Relaxed structures from a DFT study of an O vacancy near the interface of SiO2 on Si0.5Ge0.5(001) strained to Si

They can include metastable forms and reference structures, such as a clean host or a free molecule. Learned potentials proposed many of the starting structures, and made any amorphous part.

A periodic cell (Ge88H12O137Si178), relaxed in HSE06:
415
Lattice="10.8886 10.8886 0 -10.8886 10.8886 0 0.5626 0.159 30.5215" pbc="T T T"
O 2.777 8.062 0.039
O -8.025 8.166 0.151
O -2.495 2.678 0.257
O -2.513 13.556 0.268
Si 1.595 6.927 0.427
Si 3.862 9.212 0.555
Si -6.954 9.323 0.64
Si -6.474 15.037 0.634
Si 4.409 15.053 0.623
Si 1.701 17.972 0.597
Si -1.763 9.087 0.739
Si -9.556 12.12 0.727
Si 1.325 12.076 0.688
Si -1.739 20.005 0.746
Si -3.407 7.336 0.788
Si -3.604 12.425 0.769
Si 7.301 12.436 0.777
Si -1.439 14.665 0.847
Si -3.372 18.226 0.767
Si -1.434 3.783 0.892
Si 2.772 5.366 1.839
Ge 0.113 8.134 1.892
Ge 5.585 8.181 1.898
Si 2.819 16.294 1.875
Si -2.614 5.473 2.025
Ge -5.278 8.225 1.961
Si 2.795 10.794 1.97
Si -8.076 10.869 2.028
Ge 5.699 13.662 2.038
Si -2.569 16.375 2.013
Ge 0.135 19.115 1.968
Si -2.601 10.811 2.114
Si 8.279 10.814 2.128
Ge 0.134 13.504 2.148
Ge -5.168 13.674 2.057
Ge 0.091 2.586 2.204
Ge 4.18 6.732 3.284
Ge -6.686 6.766 3.326
Ge 4.197 12.227 3.326
Si 1.531 4.049 3.385
Ge -1.195 6.765 3.43
Si -9.4 9.539 3.437
Si 1.472 9.468 3.375
Si 6.848 9.525 3.442
Ge -6.669 12.272 3.374
Si 1.548 14.957 3.376
Ge -1.171 17.674 3.435
Si -3.904 4.13 3.479
Si -4.005 9.549 3.482
Ge -1.25 12.148 3.543
Si -3.865 15.032 3.474
Ge 9.607 12.126 3.594
Si 2.863 8.141 4.732
Ge 0.171 5.37 4.837
Si -8.021 8.168 4.761
Si -2.589 8.181 4.795
Ge 5.523 10.873 4.848
Si -8.008 13.641 4.801
Si 2.881 13.62 4.771
Ge -5.343 16.304 4.817
Ge 0.184 16.267 4.838
Ge 5.546 16.31 4.839
Si -2.605 19.07 4.779
Si -2.591 2.748 4.865
Ge 0.149 10.759 4.884
Ge -5.349 10.89 4.872
Si -2.561 13.638 4.851
Ge 0.146 21.673 4.942
Si -1.233 4.055 6.248
Ge -3.918 6.805 6.224
Ge 1.563 6.784 6.211
Si -6.733 9.508 6.216
Si 4.143 9.492 6.196
Ge 1.543 12.227 6.199
Ge -9.343 12.251 6.233
Ge -3.918 12.268 6.249
Ge 6.945 12.253 6.245
Si -1.219 14.946 6.244
Si -6.698 14.965 6.234
Si 4.18 14.951 6.224
Ge -3.926 17.693 6.212
Ge 1.567 17.681 6.219
Si -1.279 9.475 6.261
Si -1.295 20.356 6.266
Si -2.584 5.394 7.62
Si 2.871 5.407 7.649
Ge -5.318 8.202 7.629
Ge 0.142 8.151 7.627
Ge 5.563 8.199 7.619
Si -8.044 10.841 7.635
Si 2.841 10.832 7.62
Si 8.284 10.849 7.646
Si -2.592 10.852 7.646
Ge 0.156 13.604 7.643
Ge 5.57 13.645 7.646
Ge -5.306 13.651 7.648
Si -2.585 16.282 7.61
Si 2.87 16.289 7.646
Ge 0.133 19.037 7.631
Ge 0.147 2.73 7.66
Si 1.543 4.064 9.047
Ge -1.243 6.76 9.031
Si -3.94 9.533 9.045
Si 1.507 9.508 9.03
Si 6.939 9.529 9.043
Ge -6.706 12.242 9.016
Ge 4.172 12.235 9.011
Si 1.542 14.943 9.04
Si -3.903 14.97 9.046
Si 6.98 14.965 9.043
Ge -1.248 17.643 9.032
Si 1.503 20.396 9.031
Ge 4.199 6.804 9.061
Ge -1.256 12.232 9.065
Ge 9.624 12.23 9.065
Ge 4.2 17.688 9.058
Ge 0.149 5.377 10.449
Si -2.594 8.161 10.397
Si 8.289 8.158 10.395
Ge -5.33 10.885 10.444
Ge 5.553 10.884 10.442
Si -8.007 13.625 10.447
Si 2.878 13.62 10.446
Ge 0.147 16.258 10.444
Si 2.841 19.087 10.45
Si 2.843 8.202 10.454
Ge 0.141 10.83 10.463
Si -2.592 13.636 10.473
Si 8.293 13.636 10.472
Ge -5.278 16.299 10.461
Ge 5.61 16.296 10.46
Ge 0.137 21.719 10.462
Si -1.292 9.478 11.808
Si 9.594 9.477 11.804
Si -6.729 9.569 11.842
Si 4.159 9.573 11.845
Ge -9.329 12.228 11.846
Si 4.22 14.954 11.85
Ge 1.537 17.654 11.85
Si -1.234 4.065 11.869
Si 4.221 4.069 11.853
Ge -3.884 6.802 11.867
Ge 1.539 6.769 11.853
Ge 1.559 12.228 11.851
Ge -3.977 12.282 11.882
Ge 6.91 12.281 11.88
Si -1.232 14.953 11.873
Ge -3.886 17.691 11.87
Ge 0.173 2.718 13.243
Ge 0.068 8.118 13.21
Ge -5.318 8.238 13.188
Ge 5.57 8.241 13.189
Si -2.663 10.795 13.175
Si 8.227 10.795 13.173
Ge 0.172 13.606 13.25
Ge 0.064 19.006 13.208
Si -2.546 5.409 13.284
Si 2.919 5.404 13.255
Si -8.023 10.88 13.321
Si 2.866 10.882 13.325
Si -2.546 16.297 13.286
Si 2.919 16.289 13.253
Ge -5.341 13.679 13.373
Ge 5.549 13.68 13.37
Ge -1.284 12.134 14.502
Ge 9.612 12.133 14.499
Si 1.589 4.058 14.632
Ge 4.26 6.853 14.627
Si 1.463 9.443 14.557
Si 1.592 14.949 14.635
Ge 4.262 17.736 14.626
Si 1.461 20.332 14.555
Si -3.983 9.53 14.657
Si 6.907 9.533 14.656
Si -3.875 15.032 14.732
Si 7.015 15.032 14.73
Ge -1.252 6.78 14.756
Ge -6.727 12.277 14.828
Ge 4.164 12.283 14.828
Ge -1.254 17.669 14.757
Si 0.051 10.723 15.86
Si 8.373 13.545 15.946
Si 0.05 21.61 15.866
Si 2.806 8.174 15.981
Si -2.523 13.543 15.954
Si 2.801 19.055 15.973
Ge 0.25 5.378 16.064
Ge -5.064 5.716 16.12
Ge 5.819 5.717 16.116
Si -2.638 8.234 16.076
Si 8.245 8.233 16.076
Ge 0.249 16.269 16.065
Si 3.005 2.991 16.214
Ge -5.271 10.873 16.175
Ge 5.622 10.881 16.172
Si 3.012 13.886 16.217
O 1.07 0.873 16.609
O 1.082 11.774 16.575
Si -0.814 3.614 17.219
Si -0.814 14.502 17.216
Si 4.229 4.6 17.344
Si 1.829 6.572 17.382
Si -6.903 9.588 17.372
Si 3.991 9.606 17.374
Si 9.427 9.749 17.351
Si -1.457 9.753 17.352
Si -3.576 12.054 17.415
Si 7.32 12.06 17.407
Si 4.234 15.493 17.355
Si 1.828 17.461 17.385
Si 0.794 2.014 17.725
O 2.285 2.664 17.704
Si 0.797 12.902 17.702
O 2.288 13.552 17.704
Ge -3.933 7.178 17.791
Ge 6.94 7.182 17.786
O 3.068 5.632 17.897
O -2.473 10.934 17.897
O 8.419 10.938 17.895
O 3.07 16.525 17.902
H 3.075 10.569 18.043
H -7.815 10.548 18.051
H -1.261 4.028 18.56
O -5.868 14.853 18.615
H -1.241 14.905 18.567
O 5.025 14.865 18.632
O 1.101 7.194 18.695
O -0.897 8.946 18.666
O -4.078 12.902 18.716
O 6.822 12.916 18.703
O 1.102 18.089 18.698
O -0.899 19.836 18.667
Si -5.533 8.553 18.91
Si 5.351 8.566 18.916
O 0.313 12.129 19.034
O 0.322 1.265 19.076
O -3.34 4.483 19.449
Si -0.246 7.673 19.435
Si -4.564 14.296 19.377
Si 6.329 14.296 19.386
O -3.339 15.365 19.414
Si -0.251 18.559 19.432
O -1.285 6.42 19.498
O -1.289 17.304 19.476
Si -2.863 6.029 19.689
O -4.949 9.864 19.728
Si -2.867 16.911 19.662
O 5.964 9.848 19.762
O -6.065 7.529 20.084
O 4.773 7.542 20.067
Si 0.049 12.164 20.621
Si 0.048 1.265 20.662
O 0.184 8.176 20.908
O -5.043 14.021 20.878
O 5.853 13.982 20.88
O 0.163 19.05 20.915
O -1.533 12.107 21.007
O 9.352 12.095 21.039
O 0.689 2.619 21.229
Si -5.227 10.435 21.222
O -10.173 10.793 21.249
O 0.727 10.817 21.225
O 0.69 13.533 21.151
O -3.116 6.323 21.28
Si 5.672 10.411 21.257
O -6.219 11.702 21.281
O 4.666 11.669 21.306
O -3.127 17.198 21.252
O 3.273 13.851 21.528
O 3.269 2.985 21.56
Si -6.267 7.7 21.686
Si 4.595 7.677 21.675
Si -6.157 13.25 21.748
Si 4.729 13.224 21.747
O -3.82 10.912 21.822
O 1.603 4.985 21.947
Si 0.078 9.476 21.86
O 7.064 10.913 21.881
O 1.638 15.883 21.887
Si 0.06 20.341 21.88
O 3.072 7.278 22.027
O 3.097 18.178 22.018
Si 1.799 3.368 22.117
O -5.93 9.24 22.066
O 4.973 9.202 22.087
O -1.5 9.744 22.123
O 9.373 9.73 22.148
Si -2.27 11.166 22.111
Si 1.8 14.262 22.058
Si 8.62 11.16 22.154
O 5.556 6.682 22.495
O -5.292 6.755 22.553
Si -3.82 6.121 22.732
Si -3.839 17 22.697
Si 2.369 16.982 22.82
Si 2.346 6.097 22.855
O -3.912 4.559 23.158
O 0.836 9.203 23.248
O -3.881 15.449 23.173
O -5.641 13.414 23.273
O 5.227 13.409 23.276
O 0.803 20.053 23.273
O 1.542 2.853 23.623
O -2.146 11.859 23.554
O 8.785 11.855 23.596
O 1.509 13.755 23.559
O 3.508 16.152 23.612
O 3.477 5.265 23.655
O 1.351 6.738 23.946
O -3.071 6.897 23.942
O 1.368 17.591 23.921
O -3.129 17.855 23.876
Si -4.667 14.388 24.122
Si 6.206 14.386 24.116
H 1.943 14.172 24.307
H 1.943 3.297 24.373
Si 0.714 8.133 24.445
Si 0.699 18.96 24.451
O -0.821 7.872 24.783
O -0.827 18.64 24.786
Si -2.773 12.105 25.011
Si 8.155 12.149 25.045
O -3.665 13.452 24.97
O 7.224 13.464 24.956
Si 3.955 5.162 25.181
O -5.553 15.23 25.182
O 5.325 15.223 25.185
Si 3.929 16.018 25.153
Si -2.267 18.114 25.219
Si -2.207 7.25 25.265
O -3.663 10.811 25.451
O 7.289 10.847 25.508
O 1.45 8.706 25.743
O 4.158 6.631 25.798
O 2.723 15.143 25.801
O 4.079 17.466 25.831
O 1.416 19.522 25.763
O 2.759 4.35 25.913
O -1.525 12.347 26.008
O 9.381 12.48 26.046
O -2.132 16.711 26.032
O -1.94 5.906 26.14
O -2.902 8.377 26.203
O 7.989 8.374 26.179
O -5.417 8.827 26.221
O 5.486 8.888 26.257
Si -3.98 9.561 26.44
H -8.027 10.616 26.378
Si 6.946 9.581 26.464
H 2.887 10.658 26.465
O 0.816 13.554 26.692
O 0.806 2.839 26.771
Si -6.311 7.661 26.924
Si 4.606 7.694 26.927
Si -8.711 9.443 26.933
Si 2.193 9.463 26.955
Si -0.69 13.119 27.144
Si 2.082 14.461 27.117
Si -0.677 2.332 27.213
Si 2.095 3.694 27.228
O -1.476 14.503 27.488
Si -1.867 16.082 27.499
O -1.453 3.698 27.632
Si -1.762 5.296 27.632
O -7.606 8.405 27.553
O 3.282 8.394 27.552
O 3.234 13.555 27.782
O -3.964 10.175 27.943
O -7.713 13.572 27.865
O 5.469 15.028 27.945
O -5.518 15.056 27.935
O -5.45 6.828 28.024
O 5.458 6.852 28.029
O 6.973 10.171 27.977
O 1.102 20.837 28.035
O 1.106 9.912 28.073
O 1.67 15.638 28.128
O -0.642 16.922 28.177
O 1.778 4.888 28.276
O -5.48 12.348 28.252
O 5.421 12.337 28.304
O -0.484 1.21 28.374
O -3.181 5.486 28.384
O -0.548 6.113 28.381
O -0.52 12.045 28.352
O -3.225 16.262 28.352
Si -6.255 13.735 28.529
Si 4.656 13.741 28.519
Si -4.772 5.478 28.618
Si -4.81 16.357 28.612
Si -4.715 11.13 29.009
Si 6.175 11.098 29.035
Si 0.129 10.736 29.068
Si 11.06 10.777 29.065
Si 0.62 16.419 29.066
Si 0.765 5.673 29.285
O -0.985 9.72 29.677
O 9.945 9.777 29.699
O -5.777 10.235 29.843
O 5.085 10.163 29.796
O 1.441 17.605 29.791
H -3.157 7.281 29.884
H -3.074 18.135 29.856
O -3.63 11.818 29.978
O 7.241 11.772 30.035
O -6.403 14.024 30.112
O 4.414 14.085 30.084
O 0.019 15.379 30.131
O 5.788 5.397 30.212
H 2.509 13.081 30.193
O 5.812 16.287 30.215
H 2.502 2.324 30.301
O 0.132 4.56 30.284
O -9.862 11.222 30.354
O 0.927 11.196 30.388

A periodic cell (Ge88H12O137Si178, charge -1, net moment 1 μB), relaxed in HSE06:
415
Lattice="10.8886 10.8886 0 -10.8886 10.8886 0 0.5626 0.159 30.5215" pbc="T T T"
O -8.056 8.145 0.156
O -2.512 13.52 0.279
O -2.529 2.627 0.357
Ge -0.196 7.218 0.424
O 2.997 8.254 0.379
Si -1.869 8.929 0.423
Si 1.674 17.953 0.617
Si -3.553 7.264 0.695
Si -6.996 9.309 0.665
Si 4.108 9.409 0.73
Si 1.287 11.959 0.677
Si -9.559 12.099 0.713
Si 4.306 15.008 0.662
Si -6.495 15.202 0.726
Si -1.477 3.799 0.821
Si -3.606 12.379 0.753
Si 7.253 12.413 0.824
Si -1.424 14.626 0.837
Si -3.333 18.223 0.812
Si -1.738 20.012 0.766
Si 1.856 7.594 1.402
Si 2.769 16.275 1.922
Si -2.563 5.528 1.994
Ge -5.326 8.191 1.958
Ge 5.735 8.236 2.04
Si -2.538 10.659 1.998
Si -8.109 10.85 2.049
Ge -5.175 13.681 2.045
Si -2.533 16.345 2.021
Ge 0.135 19.121 1.986
Ge 0.187 2.73 2.118
Si 2.886 5.551 2.108
Si 2.859 10.861 2.053
Ge 0.157 13.457 2.123
Ge 5.682 13.683 2.063
Si 8.316 10.829 2.159
Ge -1.032 6.964 3.166
Si 1.701 9.208 3.267
Ge 4.179 17.634 3.346
Si -3.868 4.17 3.444
Si -3.97 9.491 3.438
Ge -6.675 12.273 3.363
Ge 4.217 12.285 3.405
Si 1.531 14.912 3.404
Ge -1.192 1.334 3.517
Si 1.582 4.118 3.453
Ge 4.418 6.753 3.481
Si -9.401 9.526 3.471
Ge -1.199 12.007 3.463
Si -3.796 14.959 3.477
Ge -1.152 17.661 3.452
Si 6.971 9.557 3.56
Si -2.545 8.112 4.732
Ge 0.23 10.55 4.727
Si -2.548 2.787 4.828
Ge 0.131 5.484 4.752
Si -8.02 8.152 4.783
Ge -5.32 10.863 4.813
Si -2.486 13.529 4.813
Si -7.98 13.647 4.821
Si 2.878 13.62 4.83
Ge 5.556 16.293 4.835
Si 3.034 8.137 4.852
Ge 5.569 10.902 4.889
Ge -5.169 16.241 4.916
Ge 0.189 16.241 4.856
Si -2.526 19.061 4.854
Ge 0.157 21.724 4.925
Ge 1.55 12.101 6.128
Si -1.2 4.116 6.204
Ge -3.9 6.801 6.198
Ge 1.599 6.77 6.194
Si -1.251 9.415 6.201
Si -6.703 9.504 6.2
Ge -3.892 12.222 6.222
Ge -9.314 12.259 6.245
Ge 7.011 12.289 6.243
Si -1.193 14.88 6.234
Si 4.195 14.956 6.248
Ge 1.578 17.659 6.236
Si 4.244 9.516 6.285
Si -6.644 14.948 6.255
Ge -3.818 17.672 6.294
Si -1.235 20.388 6.292
Ge 0.164 2.766 7.632
Si -2.57 5.4 7.609
Si 2.901 5.397 7.645
Ge 0.179 8.139 7.61
Ge -5.299 8.188 7.614
Si -8.011 10.835 7.63
Si -2.545 10.813 7.605
Si 2.873 10.826 7.645
Ge 0.194 13.522 7.603
Ge -5.257 13.616 7.646
Ge 5.608 13.652 7.65
Si -2.508 16.233 7.649
Ge 0.174 19.043 7.647
Ge 5.64 8.182 7.668
Si 8.317 10.864 7.659
Si 2.888 16.283 7.668
Si 1.572 4.059 9.045
Ge -1.215 6.757 9.018
Si -3.906 9.514 9.021
Si 1.529 9.492 9.032
Ge -6.672 12.227 9.017
Ge 4.205 12.242 9.015
Si 1.563 14.897 9.019
Si 7.008 14.974 9.048
Ge -1.195 17.631 9.048
Si 1.546 20.395 9.042
Ge 4.224 6.796 9.065
Si 6.995 9.531 9.071
Ge -1.24 12.203 9.05
Ge 9.659 12.255 9.059
Si -3.87 14.944 9.056
Ge 4.217 17.693 9.066
Ge 0.171 5.373 10.443
Si -2.57 8.151 10.39
Ge -5.295 10.865 10.434
Ge 5.577 10.878 10.446
Si -7.98 13.615 10.441
Ge 0.188 16.227 10.442
Si -2.557 19.033 10.408
Si 2.865 8.192 10.458
Ge 0.161 10.816 10.46
Si -2.561 13.612 10.475
Si 2.906 13.614 10.451
Si 8.315 13.639 10.477
Ge -5.254 16.284 10.458
Ge 5.629 16.298 10.462
Si 2.866 19.081 10.467
Ge 0.164 21.726 10.454
Si -1.275 9.471 11.806
Si 9.629 9.475 11.805
Si -6.7 9.565 11.845
Si 4.178 9.568 11.847
Ge -9.304 12.226 11.847
Ge 1.577 12.218 11.847
Si -1.212 4.067 11.872
Ge -3.863 6.801 11.868
Ge 1.555 6.763 11.855
Ge -3.955 12.269 11.88
Ge 6.932 12.278 11.883
Si -1.211 14.941 11.873
Si -6.648 14.951 11.852
Si 4.24 14.956 11.853
Ge 1.561 17.635 11.855
Ge -3.866 17.681 11.869
Ge 0.192 2.716 13.243
Ge 0.079 8.111 13.211
Ge -5.299 8.231 13.193
Ge 5.587 8.231 13.187
Si -2.643 10.788 13.176
Si 8.25 10.787 13.171
Ge 0.192 13.596 13.249
Ge 0.083 18.991 13.209
Si -2.529 5.407 13.287
Si 2.935 5.396 13.254
Si -8.002 10.875 13.32
Si 2.88 10.876 13.326
Si -2.529 16.287 13.286
Si 2.938 16.28 13.264
Ge -5.319 13.674 13.367
Ge 5.566 13.677 13.37
Ge -1.269 12.132 14.505
Ge 9.629 12.13 14.498
Si 1.6 4.061 14.636
Ge 4.269 6.849 14.627
Si 1.469 9.443 14.557
Si 1.604 14.937 14.64
Ge 4.272 17.735 14.63
Si 1.476 20.325 14.55
Si -3.968 9.53 14.656
Si 6.923 9.524 14.651
Si -3.862 15.029 14.736
Si 7.028 15.03 14.732
Ge -1.243 6.78 14.764
Ge -6.712 12.282 14.821
Ge 4.175 12.283 14.826
Ge -1.246 17.663 14.762
Si 0.056 10.719 15.867
Si 8.386 13.541 15.945
Si 0.061 21.6 15.862
Si 2.806 8.168 15.976
Si -2.51 13.541 15.959
Si 2.804 19.051 15.976
Ge 0.26 5.381 16.073
Ge -5.063 5.709 16.119
Ge 5.826 5.715 16.121
Si -2.636 8.233 16.081
Si 8.243 8.221 16.087
Ge 0.257 16.258 16.065
Si 3.019 2.993 16.21
Ge -5.257 10.88 16.165
Ge 5.638 10.879 16.159
Si 3.014 13.873 16.229
O -9.806 11.746 16.612
O 1.078 11.763 16.604
Si -0.8 3.607 17.219
Si -0.806 14.498 17.231
Si 4.232 4.602 17.349
Si -6.903 9.609 17.348
Si 3.99 9.616 17.346
Si 9.431 9.74 17.348
Si 1.832 6.578 17.398
Si -1.456 9.75 17.355
Si -3.57 12.055 17.416
Si 7.33 12.056 17.403
Si 4.234 15.486 17.355
Si 1.827 17.453 17.389
Si 0.81 2.008 17.718
O 2.302 2.656 17.699
Si 0.799 12.892 17.73
O 2.292 13.54 17.719
Ge -3.955 7.188 17.781
Ge 6.924 7.184 17.805
O 3.072 5.633 17.905
O -2.468 10.934 17.904
O 8.428 10.933 17.894
O 3.072 16.52 17.905
H -7.812 10.572 18.026
H 3.079 10.584 18.013
H -1.24 4.011 18.566
O -5.872 14.853 18.624
H -1.248 14.918 18.572
O 5.026 14.861 18.633
O 1.108 7.203 18.717
O -0.89 8.952 18.671
O -4.077 12.902 18.717
O 6.826 12.913 18.698
O 1.084 18.061 18.704
O -0.897 19.828 18.666
Si -5.564 8.569 18.894
Si 5.311 8.574 18.909
O 0.349 1.272 19.077
O 0.321 12.12 19.069
O -3.333 4.486 19.422
Si -0.252 7.675 19.441
Si -4.574 14.287 19.388
Si 6.338 14.297 19.375
O -3.352 15.36 19.444
Si -0.262 18.55 19.439
O -1.289 6.419 19.471
O -1.314 17.308 19.511
Si -2.871 6.039 19.649
O -4.972 9.864 19.734
Si -2.893 16.911 19.689
O 5.908 9.864 19.754
O -6.168 7.559 20.043
O 4.689 7.571 20.054
Si 0.033 1.267 20.653
Si 0.035 12.154 20.653
O 0.134 8.169 20.932
O -5.067 13.99 20.883
O 5.874 13.994 20.876
O 0.161 19.053 20.915
O -1.554 12.123 21.022
O 9.326 12.076 20.979
O -3.149 6.362 21.227
Si -5.27 10.434 21.224
O 0.695 13.514 21.185
O 0.643 2.621 21.254
Si 5.628 10.426 21.252
O -10.188 10.8 21.25
O 0.679 10.798 21.274
O -6.28 11.69 21.286
O 4.652 11.706 21.328
O -3.175 17.196 21.276
O 3.229 2.992 21.53
O 3.283 13.904 21.519
Si -6.34 7.698 21.65
Si 4.514 7.705 21.662
Si -6.206 13.242 21.743
O -3.875 10.953 21.822
Si 4.735 13.267 21.751
Si -0.002 9.462 21.892
O 7.039 10.892 21.855
O 1.588 15.876 21.938
Si 0.044 20.346 21.874
O 1.573 4.989 21.954
O 2.995 7.307 22.036
O 3.032 18.179 22.02
Si 1.77 3.374 22.122
O -5.962 9.224 22.059
O 4.904 9.227 22.075
O 9.354 9.73 22.126
O -1.583 9.751 22.108
Si -2.322 11.189 22.114
Si 8.594 11.157 22.107
Si 1.805 14.259 22.08
O -5.372 6.702 22.458
O 5.479 6.701 22.464
Si -3.867 6.17 22.67
Si -3.927 17.016 22.706
Si 2.285 6.117 22.869
Si 2.328 16.987 22.853
O -3.881 4.62 23.15
O -3.998 15.473 23.197
O 0.68 9.182 23.317
O -5.723 13.419 23.276
O 5.238 13.477 23.276
O 0.781 20.063 23.271
O 8.756 11.888 23.527
O 1.548 2.859 23.634
O -2.195 11.88 23.561
O 1.559 13.709 23.572
O 3.472 16.156 23.636
O 3.424 5.317 23.688
O -3.183 7.069 23.83
O 1.26 6.729 23.945
O -3.247 17.877 23.894
O 1.345 17.613 23.963
Si -4.773 14.402 24.143
Si 6.233 14.449 24.109
H 1.998 14.118 24.322
H 1.911 3.332 24.386
Si 0.627 18.974 24.448
Si 0.599 8.091 24.501
O -0.912 18.635 24.685
O -0.912 7.764 24.891
O 7.254 13.512 24.932
Si -2.855 12.123 25.007
Si 8.143 12.162 24.987
O -3.742 13.474 24.965
Si 3.872 5.207 25.226
Si -2.392 7.27 25.229
O -5.671 15.208 25.221
O 5.359 15.299 25.174
Si 3.918 16.017 25.171
Si -2.339 18.151 25.203
O -3.769 10.83 25.398
O 7.229 10.88 25.418
O 4.139 6.671 25.834
O 1.358 8.653 25.789
O 2.77 15.066 25.814
O 3.983 17.476 25.84
O 1.245 19.56 25.798
O 2.632 4.462 25.952
O -2.363 5.828 25.977
O -1.633 12.355 26.038
O 9.403 12.397 25.972
O -2.185 16.772 26.046
O -3.036 8.418 26.185
O 7.96 8.44 26.152
O -5.542 8.851 26.211
O 5.451 8.938 26.263
H -8.153 10.648 26.32
Si -4.115 9.61 26.418
Si 6.908 9.645 26.424
H 2.779 10.658 26.376
O 0.707 13.64 26.585
O 0.656 2.986 26.847
Si -6.445 7.698 26.924
Si -8.836 9.499 26.925
Si 2.117 9.481 26.95
Si 4.569 7.755 26.955
Si -0.764 13.18 27.117
Si 2.005 14.45 27.097
Si -0.798 2.334 27.184
Si 1.916 3.9 27.294
Si -2.13 5.182 27.448
O -1.775 3.601 27.458
O -7.738 8.453 27.532
O -1.563 14.551 27.468
Si -1.926 16.134 27.511
O 3.245 8.466 27.564
O -4.152 10.306 27.883
O 6.97 10.289 27.909
O 3.03 13.455 27.851
O 5.086 15.075 27.94
O 3.004 2.933 27.991
O -5.589 15.143 28.017
O -0.951 6.05 28.136
O -5.637 6.876 28.065
O 5.425 6.935 28.068
O 1.048 9.979 28.061
O 1.618 15.672 28.067
O 1.038 20.926 28.06
O 1.525 5.166 28.23
O -0.688 16.946 28.2
O -3.492 5.346 28.277
O 5.34 12.379 28.323
O 10.29 12.126 28.369
O -0.493 12.168 28.352
O -5.71 12.457 28.403
O -3.277 16.327 28.366
Si 4.459 13.71 28.566
Si -6.417 13.892 28.648
Si 5.841 16.357 28.609
Si -4.854 16.443 28.666
Si 0.039 10.791 29.035
Si -4.855 11.214 29.024
Si 6.195 11.178 29.015
Si 10.959 10.828 29.088
Si 0.585 16.414 29.059
Si 0.273 5.707 29.163
O -1.221 9.858 29.459
O 9.882 9.776 29.705
H -3.384 7.111 29.83
O 5.216 10.198 29.846
O 1.413 17.576 29.813
O -0.162 4.348 29.949
O -5.837 10.248 29.872
O -3.709 11.878 29.939
H -3.103 18.176 29.91
O 7.272 11.861 29.985
H 2.463 12.854 30.102
O 4.287 14.026 30.146
O 0.005 15.331 30.092
H -8.283 12.98 30.194
O -6.572 14.257 30.216
O 5.623 16.262 30.211
O 5.796 5.508 30.273
O 0.784 11.115 30.439
O -10.02 11.277 30.413
